Monoclinic FrBrCl from first principles

The starting structure is a guess, made by putting other elements into another crystal's structure, with its cell estimated from like compounds, by learned potentials and a fit to DFT's volumes.

r2SCAN: meta-GGA DFT (our DFT code), gave the structure
HSE06: hybrid DFT (our DFT code), at the r2SCAN geometry
PBEsol: plane-wave DFT (our DFT code), relaxed for itself

Computing times, on virtual CPUs of a shared Intel Xeon server
Method | k-points | One run
r2SCAN (our DFT code) | 6×5×5 | 2.5 min on 1 CPU
PBEsol (our DFT code) | 6×5×5 | 1.9 min on 1 CPU
MS2 (VASP) | 6×5×5 | not given
DD-r2SCANH (VASP) | 3×3×3 | not given
HSE06 (our DFT code) | 3×3×3 | 1.8 min on 1 CPU
One run is the wall time to compute the 6-atom cell from scratch, at fixed geometry with those k-points, plus any analysis of its bands, orbitals and charges, which differs between methods. One run of DD-r2SCANH (VASP) leaves out the run for its permittivity.

The relaxed crystal lies within 0.1 Å of the higher symmetry I4/mmm. In a test of crystals so near a higher symmetry, about one in twenty had stopped over 1 meV per atom short of its minimum. The formation energy's elemental references include the Br2 molecule.

Property | Method and value
Band gap (eV) | r2SCAN gives 2.71, HSE06 gives 3.36, PBEsol gives 2.54
Formation energy (eV/atom) | r2SCAN gives −1.560, PBEsol gives −1.417
Volume per atom (Å³) | r2SCAN gives 43.92, PBEsol gives 41.78
Mean static permittivity | r2SCAN gives 8.8, PBEsol gives 8.7
Bulk modulus (GPa) | PBEsol gives 9
Harmonic-mean electron mass (m_e) | r2SCAN gives 1.322, PBEsol gives 1.037

In r2SCAN the gap is direct; the valence edge is mainly Cl p; the conduction edge is mainly Br p. The hybrid DD-r2SCANH in the program VASP disagrees on the band gap, giving 4.63 eV.

At 0 K, r2SCAN finds no imaginary vibration at the zone centre.

data_FrBrCl
_symmetry_space_group_name_H-M 'C2/m'
_symmetry_Int_Tables_number 12
_cell_length_a 22.336
_cell_length_b 4.917
_cell_length_c 4.917
_cell_angle_alpha 90
_cell_angle_beta 102.61
_cell_angle_gamma 90
loop_
_atom_site_label
_atom_site_fract_x
_atom_site_fract_y
_atom_site_fract_z
Cl1 0.3134 0 0.3123
Br1 0.4439 0 0.4434
Fr1 0.1519 0 0.1532